Relaxed structures: Fm-3m Ag(111) on I4/m Ba2CaWO6(101)

8 cells of Ag(111) on 2 of Ba2CaWO6(101), with [10-1] along [1-1-1]; the film is strained by +2.6% and +2.6% in the plane and −1.9% along its normal. The learned potential PET-MAD placed the film on the substrate, for up to three pairs of terminations. DFT then relaxed up to 6 Å on each side of the interface, with the rest of the substrate held and the rest of the film rigid, and the same atoms of each slab alone.

The interface (Ag40Ba16Ca8O48W8), relaxed in r2SCAN+rVV10:
120
Lattice="2.9624 5.1322 0 -8.8871 5.1322 0 0 0 43.2" pbc="T T F"
Ca -2.919 1.754 6.574
O -1.496 3.023 7.498
O 0.345 5.072 7.611
O -1.655 7.59 7.623
O 1.183 2.422 7.658
O -5.774 4.977 7.727
Ba -8.71 5.051 7.726
Ba -3.119 5.246 7.843
O -4.398 7.852 7.788
W -5.933 3.435 8.718
W 0.031 3.427 8.659
O -0.244 1.865 9.78
O 1.444 4.055 9.815
O -1.266 4.375 9.813
O -4.449 4.07 9.861
O -7.19 4.331 9.908
Ba -5.905 6.843 9.887
O -3.021 6.987 9.91
Ba -0.035 6.853 10.049
Ca -0.007 0.009 11.179
Ca -2.955 5.131 11.199
Ba -5.925 3.426 12.387
Ba 0 3.426 12.387
O -2.962 3.284 12.487
O -4.605 6.041 12.456
O 1.32 6.041 12.456
O -7.321 6.085 12.518
O -1.396 6.085 12.518
O -5.925 8.416 12.487
W -2.962 1.715 13.596
W -5.925 6.847 13.596
O -4.282 2.521 14.736
O -1.566 2.477 14.674
O -5.925 5.278 14.705
O 0 5.278 14.705
O -4.529 7.609 14.674
O -7.245 7.653 14.736
Ba 0 0.004 14.806
Ba -2.962 5.136 14.806
Ca -5.925 3.425 16.015
Ca 0 3.425 16.015
Ba -2.962 1.714 17.225
Ba -5.925 6.846 17.225
O 0 1.571 17.325
O -1.643 4.329 17.294
O -2.962 6.704 17.325
O -4.605 9.461 17.294
O -4.359 4.373 17.357
O 1.566 4.373 17.357
W 0 0.002 18.434
W -2.962 5.135 18.434
O -2.962 3.566 19.543
O -7.491 5.896 19.512
O -1.566 5.896 19.512
O -5.925 8.698 19.543
O -1.32 0.808 19.574
Ba -5.925 3.424 19.644
Ba 0 3.424 19.644
O -4.282 5.941 19.574
Ca 0 6.838 20.842
Ca -5.927 6.857 20.84
Ba -2.942 5.112 21.96
Ba -0.02 0.024 22.149
O 0.127 4.967 22.149
O -1.761 7.646 22.064
O 1.294 2.523 22.206
O -1.413 2.694 22.222
O -5.797 5.039 22.243
O -4.465 8.023 22.165
W -2.993 8.558 23.302
W 0.023 3.417 23.364
Ba 0.12 6.754 24.228
O -3.247 6.881 24.204
O -4.376 3.865 24.286
O -1.312 4.403 24.316
Ba -6.024 6.915 24.271
O 1.418 4.143 24.406
O -0.119 1.91 24.487
O -7.069 4.314 24.53
Ca -3.024 5.112 25.347
Ag -7.371 4.315 26.93
Ag -0.012 1.741 26.96
Ag 1.513 4.29 26.972
Ag -2.975 1.767 27.53
Ag -5.884 6.866 27.503
Ag -1.318 4.249 27.553
Ag -4.547 4.273 27.619
Ag -2.976 6.961 27.588
Ag -0.002 0.05 29.351
Ag 1.406 2.654 29.561
Ag -1.425 2.553 29.716
Ag -6.034 5.197 29.727
Ag -2.945 5.16 29.733
Ag 0.086 5.162 29.724
Ag -4.502 7.835 29.715
Ag -4.429 2.588 29.799
Ag -1.485 0.901 31.988
Ag -5.928 3.468 31.988
Ag -2.966 3.468 31.988
Ag -0.004 3.468 31.988
Ag -7.41 6.034 31.988
Ag -4.447 6.034 31.988
Ag -1.485 6.034 31.988
Ag -5.928 8.6 31.988
Ag -2.971 1.755 34.297
Ag -0.009 1.755 34.297
Ag -7.415 4.321 34.297
Ag -4.452 4.321 34.297
Ag -1.49 4.321 34.297
Ag 1.472 4.321 34.297
Ag -5.933 6.887 34.297
Ag -2.971 6.887 34.297
Ag -0.005 0.047 36.606
Ag -4.449 2.613 36.606
Ag -1.487 2.613 36.606
Ag 1.476 2.613 36.606
Ag -5.93 5.179 36.606
Ag -2.968 5.179 36.606
Ag -0.005 5.179 36.606
Ag -4.449 7.745 36.606

The strained slab of Fm-3m Ag(111) alone (Ag40), relaxed in r2SCAN+rVV10:
40
Lattice="2.9624 5.1322 0 -8.8871 5.1322 0 0 0 22.4" pbc="T T F"
Ag -2.988 1.756 6.592
Ag -0.025 1.758 6.592
Ag -7.433 4.324 6.591
Ag -4.469 4.324 6.592
Ag -1.506 4.322 6.592
Ag 1.456 4.322 6.592
Ag -5.949 6.888 6.592
Ag -2.986 6.89 6.591
Ag -0.025 0.046 8.895
Ag -4.467 2.612 8.894
Ag -1.505 2.612 8.894
Ag 1.457 2.612 8.894
Ag -5.949 5.178 8.894
Ag -2.987 5.179 8.894
Ag -0.024 5.177 8.894
Ag -4.468 7.743 8.894
Ag -1.506 0.9 11.19
Ag -5.949 3.467 11.19
Ag -2.987 3.467 11.19
Ag -0.025 3.467 11.19
Ag -7.431 6.033 11.19
Ag -4.468 6.033 11.19
Ag -1.506 6.033 11.19
Ag -5.949 8.599 11.19
Ag -2.992 1.754 13.499
Ag -0.03 1.754 13.499
Ag -7.436 4.32 13.499
Ag -4.473 4.32 13.499
Ag -1.511 4.32 13.499
Ag 1.451 4.32 13.499
Ag -5.954 6.886 13.499
Ag -2.992 6.886 13.499
Ag -0.026 0.046 15.809
Ag -4.47 2.612 15.809
Ag -1.508 2.612 15.809
Ag 1.455 2.612 15.809
Ag -5.951 5.178 15.809
Ag -2.989 5.178 15.809
Ag -0.026 5.178 15.809
Ag -4.47 7.744 15.809
